Relaxed structures from a DFT study of CH2C(O)CHNCHO adsorbed on Cu(111)

They can include metastable forms and reference structures, such as a clean host or a free molecule. Learned potentials proposed many of the starting structures, and made any amorphous part.

A slab (C4Cu64H4NO2), relaxed in rev-vdW-DF2 with the first 32 atoms held:
75
Lattice="10.2041 0 0 -5.102 8.837 0 0 0 22.5" pbc="T T F"
Cu 1.276 0.736 6
Cu 3.826 0.736 6
Cu 6.378 0.736 6
Cu 8.929 0.736 6
Cu 0 2.946 6
Cu 2.551 2.946 6
Cu 5.102 2.946 6
Cu 7.653 2.946 6
Cu -1.276 5.155 6
Cu 1.275 5.155 6
Cu 3.826 5.155 6
Cu 6.378 5.155 6
Cu -2.551 7.364 6
Cu 0 7.364 6
Cu 2.551 7.364 6
Cu 5.102 7.364 6
Cu 0 0 8.083
Cu 2.551 0 8.083
Cu 5.102 0 8.083
Cu 7.653 0 8.083
Cu -1.276 2.209 8.083
Cu 1.275 2.209 8.083
Cu 3.826 2.209 8.083
Cu 6.378 2.209 8.083
Cu -2.551 4.418 8.083
Cu 0 4.418 8.083
Cu 2.551 4.418 8.083
Cu 5.102 4.418 8.083
Cu -3.827 6.628 8.083
Cu -1.276 6.628 8.083
Cu 1.276 6.628 8.083
Cu 3.826 6.628 8.083
Cu 2.536 1.497 10.126
Cu -1.305 3.687 10.141
Cu 1.253 3.689 10.131
Cu -0.035 5.908 10.126
Cu 2.526 5.905 10.146
Cu -3.855 8.122 10.129
Cu -1.297 8.127 10.116
Cu 1.26 8.108 10.143
Cu -0.046 1.472 10.169
Cu 5.084 1.526 10.171
Cu 7.649 1.465 10.168
Cu 3.823 3.713 10.202
Cu 6.34 3.698 10.181
Cu -2.6 5.894 10.16
Cu 5.072 5.916 10.182
Cu 3.804 8.108 10.199
Cu 6.34 0.739 12.179
Cu 1.297 0.814 12.168
Cu 3.801 0.753 12.183
Cu 7.652 2.937 12.188
Cu -0.036 2.96 12.203
Cu 2.503 2.963 12.185
Cu 1.17 5.132 12.16
Cu 6.38 5.148 12.237
Cu -1.304 5.161 12.194
Cu 3.712 5.177 12.218
Cu -2.528 7.415 12.161
Cu -0.072 7.376 12.184
Cu 2.398 7.367 12.213
Cu 5.205 7.465 12.204
Cu 8.922 0.74 12.389
Cu 5.085 2.923 12.362
O 3.238 6.546 13.884
N 5.729 5.375 14.061
C 4.259 7.338 14.205
C 5.554 6.755 14.306
C 4.032 8.778 14.319
O 5.018 3.222 14.38
H -3.818 7.32 14.737
H 8.156 0.189 14.75
H -0.249 0.495 14.788
C 5.143 4.418 14.772
H 4.754 4.688 15.772

A slab (C4Cu64H4NO2), relaxed in rev-vdW-DF2 with the first 32 atoms held:
75
Lattice="10.2041 0 0 -5.102 8.837 0 0 0 22.5" pbc="T T F"
Cu 1.276 0.736 6
Cu 3.826 0.736 6
Cu 6.378 0.736 6
Cu 8.929 0.736 6
Cu 0 2.946 6
Cu 2.551 2.946 6
Cu 5.102 2.946 6
Cu 7.653 2.946 6
Cu -1.276 5.155 6
Cu 1.275 5.155 6
Cu 3.826 5.155 6
Cu 6.378 5.155 6
Cu -2.551 7.364 6
Cu 0 7.364 6
Cu 2.551 7.364 6
Cu 5.102 7.364 6
Cu 0 0 8.083
Cu 2.551 0 8.083
Cu 5.102 0 8.083
Cu 7.653 0 8.083
Cu -1.276 2.209 8.083
Cu 1.275 2.209 8.083
Cu 3.826 2.209 8.083
Cu 6.378 2.209 8.083
Cu -2.551 4.418 8.083
Cu 0 4.418 8.083
Cu 2.551 4.418 8.083
Cu 5.102 4.418 8.083
Cu -3.827 6.628 8.083
Cu -1.276 6.628 8.083
Cu 1.276 6.628 8.083
Cu 3.826 6.628 8.083
Cu -0.019 1.491 10.134
Cu 2.525 1.48 10.128
Cu 5.075 1.483 10.117
Cu 7.63 1.491 10.134
Cu -1.295 3.703 10.14
Cu 3.79 3.695 10.127
Cu 5.054 5.903 10.148
Cu 1.266 8.113 10.143
Cu 1.25 3.722 10.171
Cu 6.349 3.724 10.161
Cu -2.586 5.922 10.183
Cu 0 5.899 10.172
Cu 2.516 5.914 10.207
Cu -3.845 8.098 10.175
Cu -1.322 8.097 10.171
Cu 3.816 8.104 10.171
Cu 1.241 0.77 12.177
Cu 3.811 0.767 12.182
Cu 6.335 0.803 12.182
Cu 8.911 0.811 12.181
Cu 2.493 2.891 12.173
Cu 5.069 2.922 12.17
Cu -0.049 2.956 12.204
Cu 7.622 2.978 12.204
Cu 3.758 5.028 12.184
Cu -1.299 5.16 12.191
Cu 6.338 5.167 12.228
Cu -0.015 7.392 12.176
Cu 5.094 7.407 12.218
Cu 2.498 7.503 12.216
Cu 1.216 5.122 12.393
Cu -2.514 7.421 12.352
N 5.47 6.2 13.854
O 2.941 7.326 14.133
C 4.327 5.402 14.179
C 3.023 6.035 14.264
C 1.81 5.234 14.388
O -2.801 7.282 14.405
H 4.498 4.463 14.716
C -3.848 6.676 14.743
H 1.951 4.215 14.767
H 0.985 5.767 14.874
H 6.143 6.521 15.818

A slab (C4Cu64H4NO2), relaxed in rev-vdW-DF2 with the first 32 atoms held:
75
Lattice="10.2041 0 0 -5.102 8.837 0 0 0 22.5" pbc="T T F"
Cu 1.276 0.736 6
Cu 3.826 0.736 6
Cu 6.378 0.736 6
Cu 8.929 0.736 6
Cu 0 2.946 6
Cu 2.551 2.946 6
Cu 5.102 2.946 6
Cu 7.653 2.946 6
Cu -1.276 5.155 6
Cu 1.275 5.155 6
Cu 3.826 5.155 6
Cu 6.378 5.155 6
Cu -2.551 7.364 6
Cu 0 7.364 6
Cu 2.551 7.364 6
Cu 5.102 7.364 6
Cu 0 0 8.083
Cu 2.551 0 8.083
Cu 5.102 0 8.083
Cu 7.653 0 8.083
Cu -1.276 2.209 8.083
Cu 1.275 2.209 8.083
Cu 3.826 2.209 8.083
Cu 6.378 2.209 8.083
Cu -2.551 4.418 8.083
Cu 0 4.418 8.083
Cu 2.551 4.418 8.083
Cu 5.102 4.418 8.083
Cu -3.827 6.628 8.083
Cu -1.276 6.628 8.083
Cu 1.276 6.628 8.083
Cu 3.826 6.628 8.083
Cu 5.067 1.486 10.13
Cu 7.628 1.477 10.143
Cu 3.792 3.706 10.137
Cu 6.351 3.703 10.132
Cu -2.571 5.915 10.127
Cu -1.314 8.122 10.127
Cu 1.261 8.108 10.145
Cu -0.032 1.501 10.179
Cu 2.514 1.51 10.158
Cu -1.283 3.683 10.178
Cu 1.234 3.691 10.17
Cu 0.003 5.896 10.161
Cu 2.537 5.901 10.194
Cu 5.078 5.92 10.152
Cu -3.88 8.111 10.163
Cu 3.806 8.085 10.202
Cu 1.247 0.744 12.185
Cu 8.871 0.743 12.185
Cu 3.781 0.761 12.195
Cu 6.308 0.781 12.19
Cu 2.506 2.95 12.216
Cu 5.092 2.939 12.173
Cu 7.596 2.948 12.197
Cu 3.937 5.135 12.183
Cu -1.324 5.184 12.19
Cu 1.192 5.157 12.235
Cu 6.418 5.156 12.172
Cu -2.573 7.391 12.196
Cu -0.091 7.395 12.173
Cu 2.417 7.445 12.231
Cu -0.105 2.921 12.347
Cu 5.135 7.38 12.373
N 2.062 4.216 13.853
O 2.399 6.971 14.143
C 3.333 4.787 14.171
C 3.462 6.23 14.258
O 0.173 3.062 14.415
C 4.775 6.852 14.362
C 1.231 3.65 14.745
H 4.051 4.158 14.708
H 5.578 6.204 14.733
H 4.757 7.838 14.841
H 1.506 3.713 15.815

A slab (C4Cu64H4NO2), relaxed in rev-vdW-DF2 with the first 32 atoms held:
75
Lattice="10.2041 0 0 -5.102 8.837 0 0 0 22.5" pbc="T T F"
Cu 1.276 0.736 6
Cu 3.826 0.736 6
Cu 6.378 0.736 6
Cu 8.929 0.736 6
Cu 0 2.946 6
Cu 2.551 2.946 6
Cu 5.102 2.946 6
Cu 7.653 2.946 6
Cu -1.276 5.155 6
Cu 1.275 5.155 6
Cu 3.826 5.155 6
Cu 6.378 5.155 6
Cu -2.551 7.364 6
Cu 0 7.364 6
Cu 2.551 7.364 6
Cu 5.102 7.364 6
Cu 0 0 8.083
Cu 2.551 0 8.083
Cu 5.102 0 8.083
Cu 7.653 0 8.083
Cu -1.276 2.209 8.083
Cu 1.275 2.209 8.083
Cu 3.826 2.209 8.083
Cu 6.378 2.209 8.083
Cu -2.551 4.418 8.083
Cu 0 4.418 8.083
Cu 2.551 4.418 8.083
Cu 5.102 4.418 8.083
Cu -3.827 6.628 8.083
Cu -1.276 6.628 8.083
Cu 1.276 6.628 8.083
Cu 3.826 6.628 8.083
Cu 7.616 1.493 10.137
Cu 3.812 3.69 10.14
Cu -2.573 5.904 10.136
Cu -0.027 5.913 10.135
Cu 2.524 5.893 10.132
Cu 5.078 5.899 10.134
Cu -3.849 8.118 10.14
Cu 1.247 8.127 10.146
Cu 3.799 8.109 10.125
Cu -0.021 1.513 10.159
Cu 2.555 1.48 10.179
Cu 5.071 1.502 10.221
Cu -1.298 3.686 10.178
Cu 1.22 3.688 10.178
Cu 6.364 3.682 10.166
Cu -1.298 8.143 10.184
Cu 8.928 0.699 12.122
Cu 1.241 0.731 12.187
Cu 6.382 0.682 12.221
Cu 2.497 2.979 12.165
Cu 7.659 2.996 12.209
Cu 5.046 3.077 12.243
Cu -1.299 5.209 12.185
Cu 1.245 5.19 12.197
Cu 3.781 5.2 12.198
Cu 6.355 5.215 12.183
Cu -2.599 7.365 12.201
Cu -0.025 7.355 12.202
Cu 2.529 7.353 12.185
Cu 5.071 7.375 12.199
Cu 3.754 0.705 12.358
Cu -0.01 2.979 12.377
N 7.64 2.21 14.015
C 6.529 1.352 14.206
O 4.146 1.118 14.27
C 5.174 1.923 14.273
C 4.995 3.347 14.317
O -0.343 2.654 14.375
C 8.75 2.17 14.748
H 4.005 3.671 14.651
H 5.834 3.959 14.658
H 6.678 0.445 14.808
H 8.698 1.69 15.745

A slab (C4Cu64H4NO2), relaxed in rev-vdW-DF2 with the first 32 atoms held:
75
Lattice="10.2041 0 0 -5.102 8.837 0 0 0 22.5" pbc="T T F"
Cu 1.276 0.736 6
Cu 3.826 0.736 6
Cu 6.378 0.736 6
Cu 8.929 0.736 6
Cu 0 2.946 6
Cu 2.551 2.946 6
Cu 5.102 2.946 6
Cu 7.653 2.946 6
Cu -1.276 5.155 6
Cu 1.275 5.155 6
Cu 3.826 5.155 6
Cu 6.378 5.155 6
Cu -2.551 7.364 6
Cu 0 7.364 6
Cu 2.551 7.364 6
Cu 5.102 7.364 6
Cu 0 0 8.083
Cu 2.551 0 8.083
Cu 5.102 0 8.083
Cu 7.653 0 8.083
Cu -1.276 2.209 8.083
Cu 1.275 2.209 8.083
Cu 3.826 2.209 8.083
Cu 6.378 2.209 8.083
Cu -2.551 4.418 8.083
Cu 0 4.418 8.083
Cu 2.551 4.418 8.083
Cu 5.102 4.418 8.083
Cu -3.827 6.628 8.083
Cu -1.276 6.628 8.083
Cu 1.276 6.628 8.083
Cu 3.826 6.628 8.083
Cu 5.061 1.501 10.12
Cu -1.299 3.697 10.137
Cu 6.335 3.682 10.124
Cu -2.581 5.899 10.138
Cu -0.019 5.901 10.142
Cu 5.07 5.883 10.139
Cu -3.857 8.113 10.146
Cu -1.302 8.121 10.125
Cu -0.039 1.483 10.151
Cu 2.509 1.507 10.162
Cu 7.64 1.471 10.153
Cu 1.272 3.691 10.184
Cu 3.755 3.712 10.246
Cu 2.551 5.924 10.204
Cu 1.27 8.105 10.152
Cu 3.827 8.106 10.195
Cu 1.223 0.762 12.15
Cu 3.806 0.746 12.155
Cu 6.286 0.788 12.161
Cu 8.858 0.792 12.247
Cu -0.059 2.991 12.177
Cu 5.072 2.959 12.202
Cu 7.617 2.959 12.192
Cu 6.407 5.096 12.171
Cu -1.288 5.164 12.212
Cu 1.24 5.187 12.195
Cu 5.203 7.247 12.187
Cu -2.521 7.35 12.17
Cu -0.042 7.38 12.198
Cu 2.451 7.421 12.27
Cu 2.503 2.954 12.407
Cu 3.828 5.195 12.378
O 3.497 8.391 13.861
N 1.065 0.625 14.085
C 4.527 7.607 14.193
C 4.295 6.166 14.257
O 2.287 2.534 14.428
C -4.375 8.145 14.394
H 5.107 5.586 14.711
H 3.307 5.896 14.652
C 1.749 1.467 14.85
H -3.625 7.504 14.872
H 1.83 1.238 15.93
